Relaxed surfaces of SrScYTe4 (Pnma)

Miller indices refer to the conventional cell with roughly a = 13.0 Å, b = 4.2 Å, c = 15.5 Å. A slab's termination, or an adsorbate's site, needn't be the most stable one. Unless it was free, the lattice is the bulk crystal's, which may come from another functional.

A (100) slab (4 Sc, 4 Sr, 16 Te and 4 Y atoms), relaxed in r2SCAN+rVV10:
28
Lattice="4.2466 0 0 0 15.4542 0 0 0 28.1922" pbc="T T F"
Te 3.185 5.059 7.812
Sr 1.062 2.664 8.101
Te 3.185 0.369 8.958
Te 1.062 8.976 9.208
Y 1.062 6.092 9.788
Sc 1.062 14.076 9.991
Te 3.185 12.278 10.353
Te 1.062 3.273 11.252
Y 3.185 9.386 11.282
Sc 3.185 1.51 11.976
Te 3.185 6.46 11.98
Te 1.062 15.05 12.587
Te 1.062 10.215 13.474
Sr 3.185 12.767 13.97
Sr 1.062 5.04 14.222
Te 3.185 2.488 14.718
Te 3.185 7.322 15.605
Sc 1.062 9.238 16.216
Te 1.062 14.188 16.212
Y 1.062 1.659 16.91
Te 3.185 11.001 16.941
Te 1.062 4.551 17.839
Sc 3.185 6.349 18.201
Y 3.185 13.82 18.404
Te 3.185 1.249 18.985
Te 1.062 8.097 19.234
Sr 3.185 10.391 20.092
Te 1.062 12.786 20.38

A (101) slab (8 Sc, 8 Sr, 32 Te and 8 Y atoms), relaxed in r2SCAN+rVV10 with the first 34 atoms held:
56
Lattice="4.2466 0 0 0 20.2644 0 0 0 36.5703" pbc="T T F"
Te 1.062 3.638 12.379
Y 1.062 0.779 13.278
Te 1.062 10.264 13.277
Sr 3.185 16.068 14.093
Te 3.185 6.325 14.548
Y 3.185 11.995 14.556
Te 1.062 18.506 14.88
Te 3.185 1.758 15.195
Y 1.062 8.269 15.519
Te 1.062 13.939 15.528
Sr 1.062 4.197 15.982
Te 3.185 10.001 16.798
Y 3.185 19.485 16.797
Te 3.185 16.626 17.696
Te 1.062 6.915 18.193
Sc 1.062 14.813 18.326
Te 3.185 3.487 18.478
Te 1.062 20.127 18.874
Te 3.185 12.957 19.039
Sr 1.062 10.379 19.332
Sc 3.185 5.998 19.879
Sc 1.062 2.481 20.193
Sr 3.185 18.364 20.739
Te 1.062 15.786 21.033
Te 3.185 8.617 21.198
Te 1.062 4.992 21.594
Sc 3.185 13.93 21.746
Te 3.185 1.563 21.879
Te 1.062 12.117 22.375
Y 1.062 9.258 23.275
Te 1.062 18.742 23.274
Sr 3.185 4.282 24.09
Te 3.185 14.804 24.544
Y 3.185 0.21 24.553
Te 3.185 8.402 7.724
Te 1.062 19.146 8.006
Te 3.185 15.287 8.315
Sc 1.062 6.638 8.391
Te 3.185 4.504 8.773
Sr 1.062 1.871 9.357
Sc 3.185 17.956 9.494
Sc 1.062 14.598 10.091
Sr 3.185 9.839 10.755
Te 1.062 7.297 11.108
Te 3.185 0.183 11.216
Te 1.062 16.949 11.519
Te 3.185 13.14 11.613
Sc 3.185 5.37 11.66
Te 3.185 10.425 24.99
Te 1.062 6.864 25.38
Te 1.062 2.172 25.515
Y 1.062 16.926 25.522
Sr 1.062 12.554 25.865
Te 3.185 18.418 26.931
Y 3.185 8.444 27.123
Te 1.062 10.075 28.403

A (100) slab (8 Sc, 8 Sr, 32 Te and 8 Y atoms), relaxed in r2SCAN+rVV10 with the first 32 atoms held:
56
Lattice="4.2466 0 0 0 15.4542 0 0 0 41.3001" pbc="T T F"
Te 1.062 10.314 13.655
Sr 3.185 12.864 13.938
Sr 1.062 5.137 14.254
Te 3.185 2.587 14.537
Te 3.185 7.293 15.698
Te 1.062 14.215 16.115
Sc 1.062 9.17 16.355
Y 1.062 1.732 16.535
Te 3.185 10.96 17.047
Te 1.062 4.494 17.699
Y 3.185 13.722 18.211
Sc 3.185 6.285 18.391
Te 3.185 1.239 18.631
Te 1.062 8.161 19.048
Te 1.062 12.868 20.209
Sr 3.185 10.317 20.492
Sr 1.062 2.59 20.808
Te 3.185 5.141 21.091
Te 3.185 0.434 22.252
Te 1.062 8.966 22.669
Sc 1.062 14.012 22.909
Y 1.062 5.995 23.089
Te 3.185 12.221 23.601
Te 1.062 3.233 24.253
Y 3.185 9.459 24.765
Sc 3.185 1.443 24.945
Te 3.185 6.488 25.185
Te 1.062 15.02 25.602
Te 1.062 10.314 26.763
Sr 3.185 12.864 27.046
Sr 1.062 5.137 27.362
Te 3.185 2.587 27.645
Te 3.185 5.172 7.795
Sr 1.062 2.772 8.037
Te 3.185 0.418 8.863
Te 1.062 9.096 9.355
Y 1.062 6.197 9.791
Sc 1.062 14.109 9.933
Te 3.185 12.334 10.375
Te 1.062 3.35 11.179
Y 3.185 9.458 11.461
Sc 3.185 1.557 11.775
Te 3.185 6.5 11.996
Te 1.062 15.139 12.505
Te 3.185 7.412 28.795
Te 1.062 14.228 29.305
Sc 1.062 9.284 29.525
Y 1.062 1.731 29.839
Te 3.185 11.078 30.121
Te 1.062 4.607 30.925
Sc 3.185 6.382 31.367
Y 3.185 13.924 31.509
Te 3.185 1.369 31.945
Te 1.062 8.145 32.438
Sr 3.185 10.499 33.263
Te 1.062 12.899 33.505
